Relaxed crystal structures

BiMg9In15Sn7N32 (Cm), relaxed in r2SCAN:
{"group": "Cm", "cell": {"a": 24.175, "b": 13.925, "c": 5.601, "beta": 89.96}, "sites": [["Sn", "2a", 0, 0, 0], ["Sn", "4b", -0.0006, 0.2459, 0.0014], ["Mg", "2a", 0.0006, 0.5, -0.0005], ["Mg", "4b", 0.1234, 0.1231, -0.0012], ["In", "4b", 0.1242, 0.3735, -0.0005], ["In", "2a", 0.2483, 0, 0.0009], ["Sn", "4b", 0.2492, 0.2513, 0.0017], ["In", "2a", 0.2501, 0.5, -0.0013], ["In", "4b", 0.3752, 0.1279, 0.0001], ["Mg", "4b", 0.376, 0.3764, -0.0028], ["Mg", "4b", 0.9585, 0.1222, 0.4977], ["In", "4b", 0.9599, 0.3739, 0.4999], ["Sn", "2a", 0.0815, 0, 0.5009], ["In", "4b", 0.0825, 0.2483, 0.4999], ["Sn", "2a", 0.0836, 0.5, 0.5018], ["In", "4b", 0.2065, 0.1271, 0.5006], ["Mg", "4b", 0.2077, 0.3761, 0.4992], ["In", "2a", 0.3329, 0, 0.5015], ["In", "4b", 0.3325, 0.2537, 0.5002], ["Bi", "2a", 0.3337, 0.5, 0.5008], ["N", "2a", 0.0011, 0, 0.3733], ["N", "4b", -0.0016, 0.2448, 0.3716], ["N", "2a", 0.003, 0.5, 0.3749], ["N", "4b", 0.1226, 0.1201, 0.3737], ["N", "4b", 0.1251, 0.3781, 0.3878], ["N", "2a", 0.2488, 0, 0.3858], ["N", "4b", 0.248, 0.2536, 0.3719], ["N", "2a", 0.2497, 0.5, 0.3875], ["N", "4b", 0.3753, 0.1268, 0.3855], ["N", "4b", 0.3768, 0.3781, 0.3735], ["N", "4b", 0.9591, 0.1228, 0.8778], ["N", "4b", 0.9608, 0.3714, 0.8884], ["N", "2a", 0.0814, 0, 0.8737], ["N", "4b", 0.0808, 0.2459, 0.8875], ["N", "2a", 0.082, 0.5, 0.872], ["N", "4b", 0.2065, 0.1299, 0.8884], ["N", "4b", 0.2086, 0.3716, 0.8736], ["N", "2a", 0.3335, 0, 0.886], ["N", "4b", 0.3309, 0.2549, 0.8879], ["N", "2a", 0.3353, 0.5, 0.8808]]}

InSn2ON3 (R-3m), relaxed in r2SCAN:
{"group": "R-3m", "cell": {"a": 6.457, "c": 15.641}, "sites": [["In", "6c", 0, 0, 0.1155], ["Sn", "3b", 0, 0, 0.5], ["Sn", "9e", 0.5, 0, 0], ["O", "6c", 0, 0, 0.2561], ["N", "18h", 0.1837, 0.8163, 0.0773]]}

In4GaN5 (P21), relaxed in r2SCAN:
{"group": "P2_1", "cell": {"a": 6.002, "b": 11.263, "c": 9.171, "beta": 109.1}, "sites": [["Ga", "2a", -0.0003, 0, -0.0003], ["In", "2a", 0.5981, 0.0042, 0.1976], ["In", "2a", 0.1911, 0.0001, 0.3954], ["In", "2a", 0.8087, 0.0009, 0.604], ["In", "2a", 0.4015, -0.004, 0.8022], ["In", "2a", 0.6771, 0.2503, 0.0038], ["In", "2a", 0.2604, 0.2505, 0.1999], ["Ga", "2a", 0.8643, 0.2516, 0.401], ["In", "2a", 0.4641, 0.2509, 0.5954], ["In", "2a", 0.0667, 0.2501, 0.8004], ["N", "2a", 0.0037, 0.1736, -0.0008], ["N", "2a", 0.6144, 0.1969, 0.2146], ["N", "2a", 0.1717, 0.1928, 0.3994], ["N", "2a", 0.8046, 0.1936, 0.5867], ["N", "2a", 0.4051, 0.1879, 0.801], ["N", "2a", 0.6913, 0.4423, -0.0017], ["N", "2a", 0.2462, 0.4424, 0.1851], ["N", "2a", 0.8628, 0.426, 0.4015], ["N", "2a", 0.4652, 0.4415, 0.5984], ["N", "2a", 0.0687, 0.4418, 0.8178]]}

In4GaN5 (P21), relaxed in r2SCAN:
{"group": "P2_1", "cell": {"a": 6.012, "b": 5.607, "c": 9.184, "beta": 109.02}, "sites": [["Ga", "2a", 0.5696, 0, 0.7994], ["In", "2a", 0.1697, -0.0017, 0.0011], ["In", "2a", 0.7531, -0.0013, 0.1926], ["In", "2a", 0.3694, -0.0014, 0.4014], ["In", "2a", 0.9718, -0.0013, 0.6057], ["N", "2a", 0.5716, 0.3488, 0.7986], ["N", "2a", 0.1828, 0.3859, 0.0164], ["N", "2a", 0.7371, 0.3856, 0.1973], ["N", "2a", 0.3687, 0.3855, 0.3853], ["N", "2a", 0.9736, 0.3841, 0.6034]]}
